Relaxed surfaces of V2LiCu5O8 (P-42m)

Miller indices refer to the conventional cell with roughly a = 4.5 Å, c = 9.0 Å. A slab's termination, or an adsorbate's site, needn't be the most stable one. Unless it was free, the lattice is the bulk crystal's, which may come from another functional.

A (001) slab (20 Cu, 4 Li, 32 O and 8 V atoms), relaxed in r2SCAN+rVV10+U with the first 36 atoms held:
64
Lattice="4.4907 0 0 0 8.9813 0 0 0 32.6339" pbc="T T F"
Li 0 0 11.798
V 2.245 2.245 11.798
Li 0 4.491 11.798
V 2.245 6.736 11.798
O 3.264 1.226 12.767
O 1.226 3.264 12.767
O 3.264 5.717 12.767
O 1.226 7.755 12.767
Cu 2.245 0 14.027
Cu 0 2.245 14.027
Cu 2.245 4.491 14.027
Cu 0 6.736 14.027
O 0.995 0.995 15.295
O 3.495 3.495 15.295
O 0.995 5.486 15.295
O 3.495 7.986 15.295
V 0 0 16.317
Cu 2.245 2.245 16.317
V 0 4.491 16.317
Cu 2.245 6.736 16.317
O 3.495 0.995 17.338
O 0.995 3.495 17.338
O 3.495 5.486 17.338
O 0.995 7.986 17.338
Cu 2.245 0 18.607
Cu 0 2.245 18.607
Cu 2.245 4.491 18.607
Cu 0 6.736 18.607
O 1.226 1.226 19.867
O 3.264 3.264 19.867
O 1.226 5.717 19.867
O 3.264 7.755 19.867
Li 0 0 20.835
V 2.245 2.245 20.835
Li 0 4.491 20.835
V 2.245 6.736 20.835
O 0.961 3.263 7.822
Cu 4.352 1.834 8.114
Cu 4.357 4.686 8.074
O 3.408 6.289 8.102
O 3.404 0.221 8.168
V 3.871 7.729 8.971
O 1.029 7.766 9.002
Cu 2.248 3.298 9.148
Cu 1.873 5.718 9.15
Cu 1.9 0.781 9.224
O 3.21 3.271 10.794
O 3.348 7.744 10.751
O 1.184 1.21 10.937
O 1.204 5.704 10.965
O 3.287 1.213 21.669
O 3.307 5.7 21.697
O 1.281 7.762 21.84
O 1.143 3.254 21.883
Cu 2.591 5.272 23.409
Cu 2.617 1.227 23.484
Cu 2.243 7.789 23.486
O 3.461 3.275 23.632
V 0.619 3.239 23.663
O 1.082 1.798 24.532
O 1.087 4.711 24.465
Cu 0.138 6.324 24.519
Cu 0.133 0.195 24.56
O 3.53 7.754 24.812

A (001) slab (10 Cu, 2 Li, 16 O and 4 V atoms), relaxed in r2SCAN+rVV10+U with the first 16 atoms held:
32
Lattice="4.4907 0 0 0 4.4907 0 0 0 31.3657" pbc="T T F"
O 3.264 1.226 11.851
O 1.226 3.264 11.851
Li 0 0 12.82
V 2.245 2.245 12.82
O 1.226 1.226 13.789
O 3.264 3.264 13.789
Cu 2.245 0 15.049
Cu 0 2.245 15.049
O 3.495 0.995 16.317
O 0.995 3.495 16.317
V 0 0 17.338
Cu 2.245 2.245 17.338
O 0.995 0.995 18.36
O 3.495 3.495 18.36
Cu 2.245 0 19.628
Cu 0 2.245 19.628
O 3.51 0.981 7.437
O 0.981 3.51 7.437
Cu 2.245 2.245 7.944
V 0 0 8.364
O 1.056 1.056 9.35
O 3.435 3.435 9.35
Cu 2.245 0 10.532
Cu 0 2.245 10.532
O 3.271 1.219 20.904
O 1.219 3.271 20.904
V 2.245 2.245 21.846
Li 0 0 21.866
O 1.234 1.234 22.869
O 3.256 3.256 22.869
Cu 2.245 0 24.046
Cu 0 2.245 24.046

A (110) slab (20 Cu, 4 Li, 32 O and 8 V atoms), relaxed in r2SCAN+rVV10+U with the first 24 atoms held:
64
Lattice="6.3508 0 0 0 9.0369 0 0 0 27.2615" pbc="T T F"
V 0 0 12.043
Cu 3.175 0 12.043
O 1.734 3.55 12.043
O 4.616 3.55 12.043
Li 0 4.518 12.043
V 3.175 4.518 12.043
O 1.408 8.015 12.043
O 4.943 8.015 12.043
O 0 1.022 13.451
O 3.175 5.487 13.484
Cu 1.588 2.29 13.631
Cu 4.763 2.29 13.631
Cu 1.588 6.747 13.631
Cu 4.763 6.747 13.631
O 3.175 1.022 13.811
O 0 5.487 13.777
Cu 0 0 15.218
V 3.175 0 15.218
O 1.441 3.55 15.218
O 4.91 3.55 15.218
V 0 4.518 15.218
Li 3.175 4.518 15.218
O 1.768 8.015 15.218
O 4.583 8.015 15.218
O 3.407 0.757 7.256
O 0.068 5.298 7.386
Cu 4.397 2.126 7.884
Cu 0.862 6.834 7.855
O 1.539 8.275 8.712
V 3.153 8.969 8.709
V 0.081 4.439 8.847
O 4.359 7.753 8.829
O 1.502 3.51 8.915
O 4.908 3.547 8.89
Li 3.183 4.438 9.031
Cu 5.986 8.735 9.138
O 3.159 0.899 10.181
O 0.012 5.399 10.32
Cu 1.488 6.783 10.404
Cu 1.668 2.244 10.474
Cu 4.851 6.701 10.488
O 0.005 1.028 10.634
Cu 4.645 2.198 10.565
O 3.141 5.534 10.637
O 3.181 1.028 16.628
O 6.317 5.534 16.625
Cu 1.47 2.198 16.696
Cu 4.843 2.244 16.787
Cu 1.675 6.701 16.773
O 3.188 5.399 16.942
Cu 4.663 6.783 16.857
O 6.334 0.899 17.081
Cu 2.811 8.735 18.123
Li 0.007 4.438 18.231
O 4.678 3.51 18.346
O 1.733 3.547 18.371
V 3.257 4.439 18.414
O 1.184 7.753 18.433
O 4.715 8.275 18.55
V 6.328 8.969 18.552
Cu 1.221 2.126 19.378
Cu 4.037 6.834 19.406
O 3.243 5.298 19.876
O 0.232 0.757 20.006

A (112) slab (20 Cu, 4 Li, 32 O and 8 V atoms), relaxed in r2SCAN+rVV10+U with the first 24 atoms held:
64
Lattice="6.3508 0 0 0 11.0453 0 0 0 24.7151" pbc="T T F"
Li 0 0.045 10.5
V 3.175 0.045 10.5
Cu 1.588 2.782 10.483
Cu 4.763 2.782 10.483
Cu 0 5.568 10.5
V 3.175 5.568 10.5
Cu 1.588 8.354 10.518
Cu 4.763 8.354 10.518
O 3.175 0.009 12.236
O 3.175 5.594 12.239
O 1.408 2.906 12.511
O 4.943 2.906 12.511
O 0 5.387 12.534
O 1.441 8.472 12.541
O 4.91 8.472 12.541
O 0 10.886 12.476
Cu 1.588 0.956 13.081
Cu 4.763 0.956 13.081
V 0 3.742 13.098
Cu 3.175 3.742 13.098
Cu 1.588 6.528 13.116
Cu 4.763 6.528 13.116
V 0 9.265 13.098
Li 3.175 9.265 13.098
O 1.379 6.779 7.17
O 4.972 6.779 7.17
O 1.447 1.279 7.345
O 4.904 1.279 7.345
O 0 9.226 7.292
Cu 3.175 6.823 7.351
O 0 3.674 7.457
V 0 7.605 7.815
Li 3.175 1.739 7.89
V 0 2.02 7.91
Cu 1.314 5.019 8.013
Cu 5.037 5.019 8.013
Cu 1.295 10.503 7.98
Cu 5.056 10.503 7.98
O 0 7.499 9.556
O 0 1.84 9.658
O 3.175 1.661 9.878
O 1.768 4.712 9.917
O 4.583 4.712 9.917
O 1.746 10.29 9.918
O 4.605 10.29 9.918
O 3.175 7.193 9.955
O 0 3.892 14.838
O 0 9.294 14.832
O 3.175 8.868 14.983
O 1.653 1.024 15.21
O 4.697 1.024 15.21
O 3.175 3.367 15.214
O 1.577 6.64 15.201
O 4.773 6.64 15.201
Cu 0 2.005 15.314
Cu 1.917 4.8 15.256
Cu 4.434 4.8 15.256
Cu 1.858 10.208 15.299
Cu 4.492 10.208 15.299
V 3.175 7.267 15.748
Li 0 7.516 15.652
V 3.175 1.708 15.861
O 3.175 7.433 17.33
O 3.175 1.704 17.449

A (101) slab (30 Cu, 6 Li, 48 O and 12 V atoms), relaxed in r2SCAN+rVV10+U with the first 36 atoms held:
96
Lattice="8.9813 0 0 0 10.0912 0 0 0 26.6245" pbc="T T F"
Li 0 2.048 11.302
Li 4.491 2.048 11.302
Cu 2.245 7.094 11.302
Cu 6.736 7.094 11.302
O 3.264 0.635 11.969
O 7.755 0.635 11.969
O 0.995 5.623 11.966
O 5.486 5.623 11.966
Cu 2.245 4.044 12.293
Cu 6.736 4.044 12.293
Cu 0 9.144 12.32
Cu 4.491 9.144 12.32
O 1.226 2.37 12.831
O 5.717 2.37 12.831
O 3.495 7.452 12.875
O 7.986 7.452 12.875
V 2.245 1.049 13.312
V 6.736 1.049 13.312
V 0 6.094 13.312
V 4.491 6.094 13.312
O 3.495 4.737 13.749
O 7.986 4.737 13.749
O 1.226 9.819 13.794
O 5.717 9.819 13.794
Cu 0 3.045 14.304
Cu 4.491 3.045 14.304
Cu 2.245 8.145 14.331
Cu 6.736 8.145 14.331
O 3.264 1.463 14.656
O 7.755 1.463 14.656
O 0.995 6.566 14.658
O 5.486 6.566 14.658
Li 0 0.05 15.323
Li 4.491 0.05 15.323
Cu 2.245 5.095 15.323
Cu 6.736 5.095 15.323
Li 8.952 3.791 7.41
O 3.061 2.597 7.889
O 0.955 7.506 7.905
O 5.547 7.763 7.969
Cu 2.195 8.874 8.018
O 7.854 2.486 8.052
Cu 4.401 1.451 8.57
Cu 6.209 6.107 8.562
O 1.143 4.388 8.689
O 7.925 9.34 8.66
Cu 8.962 0.82 8.757
O 3.674 9.695 8.758
O 5.868 4.306 8.872
Cu 2.157 5.968 8.873
V 8.905 8.033 9.206
V 4.609 8.26 9.249
V 6.829 2.969 9.331
V 2.248 3.108 9.25
O 7.915 6.68 9.651
O 3.557 6.928 9.732
O 1.255 1.782 9.815
O 5.802 1.654 9.859
Cu 4.447 5.108 10.191
Cu 6.969 10.082 10.246
Cu 8.973 5.072 10.306
Cu 2.164 10.078 10.336
O 3.302 3.49 10.6
O 0.897 8.504 10.602
O 7.821 3.439 10.684
O 5.559 8.66 10.653
O 3.33 8.75 15.94
O 1.068 3.529 15.972
O 5.388 3.685 16.023
O 7.793 8.699 16.025
Cu 6.654 2.111 16.289
Cu 4.482 7.117 16.319
Cu 2.478 2.106 16.378
Cu 8.938 7.081 16.434
O 5.746 0.316 16.81
O 1.311 0.443 16.766
O 8.048 5.261 16.893
O 3.424 5.509 16.974
V 2.339 9.22 17.293
V 0.119 3.929 17.375
V 4.414 4.156 17.419
V 6.739 9.081 17.374
Cu 6.647 6.221 17.752
O 1.377 7.883 17.752
Cu 4.472 1.277 17.868
O 8.165 2.494 17.867
O 5.633 7.801 17.936
O 3.434 2.849 17.965
Cu 8.892 0.646 18.054
Cu 1.718 6.082 18.062
Cu 6.685 3.315 18.606
O 3.364 9.702 18.573
O 1.057 4.425 18.655
O 5.446 4.683 18.72
O 7.552 9.592 18.736
Li 4.461 8.398 19.215
